Relaxed structures from a DFT study of an adlayer of CHC on Ni/Si-terminated NiSi(111)

They can include metastable forms and reference structures, such as a clean host or a free molecule. Learned potentials proposed many of the starting structures, and made any amorphous part.

A slab (C24H12Ni42Si48), relaxed in rev-vdW-DF2 with the first 51 atoms held:
126
Lattice="12.2077 0 0 -3.6401 9.4845 0 0 0 25" pbc="T T F"
Si 10.925 0.632 6
Si 5.643 3.794 6
Si 0.36 6.955 6
Ni 10.224 2.833 6.214
Ni 4.942 5.995 6.214
Ni -0.341 9.156 6.214
Si 5.426 0.475 6.349
Si 0.144 3.637 6.349
Si 7.069 6.798 6.349
Si 1.746 1.488 6.425
Si 8.671 4.65 6.425
Si 3.389 7.811 6.425
Ni 3.874 2.291 6.56
Ni -1.409 5.453 6.56
Ni 5.516 8.614 6.56
Si 8.455 1.331 6.774
Si 3.172 4.492 6.774
Si -2.11 7.654 6.774
Ni 6.365 2.25 7.511
Ni 1.083 5.412 7.511
Ni 8.008 8.573 7.511
Ni -0.119 1.743 7.78
Ni 6.806 4.905 7.78
Ni 1.523 8.066 7.78
Si 9.998 2.662 8.517
Si 4.716 5.824 8.517
Si -0.567 8.985 8.517
Ni 2.372 1.702 8.731
Ni 9.297 4.863 8.731
Ni 4.015 8.025 8.731
Si 6.102 0.357 8.942
Si 4.499 2.505 8.866
Si 0.82 3.518 8.942
Si -0.783 5.667 8.866
Si 7.745 6.68 8.942
Si 6.142 8.828 8.866
Ni 8.229 1.16 9.077
Ni 2.947 4.321 9.077
Ni -2.336 7.483 9.077
Si 0.603 0.2 9.291
Si 7.528 3.361 9.291
Si 2.246 6.522 9.291
Ni 10.721 1.119 10.028
Ni 5.438 4.28 10.028
Ni 0.156 7.441 10.028
Ni 4.236 0.612 10.296
Ni -1.046 3.773 10.296
Ni 5.879 6.934 10.296
Si 2.147 1.531 11.033
Si 9.072 4.692 11.033
Si 3.789 7.854 11.033
Ni 6.689 0.593 11.351
Si 5.157 2.41 11.393
Ni 1.406 3.754 11.35
Si -0.126 5.572 11.393
Ni 8.331 6.915 11.351
Si 6.799 8.733 11.393
Si 8.874 1.376 11.463
Si 3.592 4.538 11.463
Si -1.691 7.699 11.463
Ni 7.326 3.154 11.611
Ni 2.043 6.316 11.611
Ni -3.24 9.477 11.611
Si -0.313 2.208 11.678
Si 6.612 5.369 11.678
Si 1.33 8.531 11.678
Ni 3.351 2.626 12.737
Ni 9.761 3.125 12.698
Ni -1.932 5.787 12.737
Ni 4.478 6.287 12.698
Ni 4.994 8.949 12.737
Ni -0.804 9.448 12.698
Ni 5.889 2.144 13.553
Si 1.067 3.126 13.633
Ni 0.606 5.306 13.553
Si 7.992 6.287 13.634
Ni 7.531 8.467 13.553
Si 2.709 9.449 13.634
Ni -0.581 1.533 13.716
Ni 6.344 4.695 13.717
Ni 1.061 7.856 13.717
Si 1.007 0.017 14.033
Si 7.932 3.178 14.033
Si 2.649 6.34 14.033
C 2.541 2.632 14.537
C 10.492 2.889 14.512
C 9.466 5.792 14.537
C 5.209 6.051 14.512
C 4.184 8.955 14.537
C -0.075 9.212 14.512
Si 9.673 0.271 14.556
Si 4.39 3.433 14.556
Si -0.893 6.594 14.556
Si 4.614 1.099 15.241
Si -0.668 4.261 15.241
Si 6.257 7.422 15.241
C 10.285 1.775 15.338
C 5.001 4.937 15.338
C -0.282 8.098 15.338
C 3.229 2.337 15.71
C -2.053 5.498 15.71
C 4.872 8.66 15.71
C 7.911 3.132 15.869
C 2.629 6.297 15.869
C -2.654 9.456 15.869
H 10.705 1.711 16.353
H 5.419 4.872 16.353
H 0.136 8.034 16.353
H 2.838 2.476 16.723
H 9.763 5.636 16.723
H 4.481 8.798 16.723
C 5.378 0.608 16.836
C 0.103 3.77 16.833
C 7.023 6.929 16.834
C 7.724 3.136 17.077
C 2.443 6.305 17.077
C -2.841 9.46 17.077
C 5.825 0.248 17.91
C 0.555 3.411 17.905
C 7.471 6.567 17.907
H 7.555 3.115 18.134
H 2.276 6.287 18.134
H -3.01 9.439 18.134
H 0.969 3.103 18.844
H 7.881 6.256 18.847
H 2.593 9.424 18.852

A slab (Ni42Si48), relaxed in rev-vdW-DF2 with the first 51 atoms held:
90
Lattice="12.2077 0 0 -3.6401 9.4845 0 0 0 25" pbc="T T F"
Si 10.925 0.632 6
Si 5.643 3.794 6
Si 0.36 6.955 6
Ni 10.224 2.833 6.214
Ni 4.942 5.995 6.214
Ni -0.341 9.156 6.214
Si 5.426 0.475 6.349
Si 0.144 3.637 6.349
Si 7.069 6.798 6.349
Si 1.746 1.488 6.425
Si 8.671 4.65 6.425
Si 3.389 7.811 6.425
Ni 3.874 2.291 6.56
Ni -1.409 5.453 6.56
Ni 5.516 8.614 6.56
Si 8.455 1.331 6.774
Si 3.172 4.492 6.774
Si -2.11 7.654 6.774
Ni 6.365 2.25 7.511
Ni 1.083 5.412 7.511
Ni 8.008 8.573 7.511
Ni -0.119 1.743 7.78
Ni 6.806 4.905 7.78
Ni 1.523 8.066 7.78
Si 9.998 2.662 8.517
Si 4.716 5.824 8.517
Si -0.567 8.985 8.517
Ni 2.372 1.702 8.731
Ni 9.297 4.863 8.731
Ni 4.015 8.025 8.731
Si 6.102 0.357 8.942
Si 4.499 2.505 8.866
Si 0.82 3.518 8.942
Si -0.783 5.667 8.866
Si 7.745 6.68 8.942
Si 6.142 8.828 8.866
Ni 8.229 1.16 9.077
Ni 2.947 4.321 9.077
Ni -2.336 7.483 9.077
Si 0.603 0.2 9.291
Si 7.528 3.361 9.291
Si 2.246 6.522 9.291
Ni 10.721 1.119 10.028
Ni 5.438 4.28 10.028
Ni 0.156 7.441 10.028
Ni 4.236 0.612 10.296
Ni -1.046 3.773 10.296
Ni 5.879 6.934 10.296
Si 2.147 1.531 11.033
Si 9.072 4.692 11.033
Si 3.789 7.854 11.033
Ni 6.724 0.554 11.227
Ni 1.441 3.716 11.226
Ni 8.367 6.878 11.226
Si 8.86 1.343 11.414
Si 3.578 4.504 11.413
Si -1.705 7.666 11.414
Si 5.171 2.364 11.49
Si -0.111 5.527 11.49
Si 6.814 8.688 11.489
Ni 0.381 0.004 11.573
Ni 7.306 3.166 11.572
Ni 2.024 6.327 11.571
Si -0.318 2.225 11.794
Si 6.608 5.386 11.794
Si 1.324 8.547 11.795
Ni 9.764 3.138 12.544
Ni 4.481 6.299 12.544
Ni -0.802 9.461 12.544
Ni 3.285 2.616 12.857
Ni -1.998 5.778 12.858
Ni 4.928 8.939 12.857
Si 6.555 0.295 13.633
Si 1.271 3.455 13.632
Si 8.196 6.616 13.633
Ni 5.718 2.529 13.718
Ni 0.436 5.69 13.718
Ni 7.361 8.851 13.717
Si 0.928 0.043 13.936
Si 7.853 3.203 13.936
Si 2.57 6.367 13.934
Si 9.494 1.244 14.031
Ni -0.502 1.867 13.986
Si 4.213 4.407 14.029
Ni 6.424 5.028 13.986
Si -1.07 7.568 14.029
Ni 1.14 8.191 13.987
Si 4.2 0.91 14.232
Si -1.084 4.071 14.232
Si 5.841 7.232 14.232
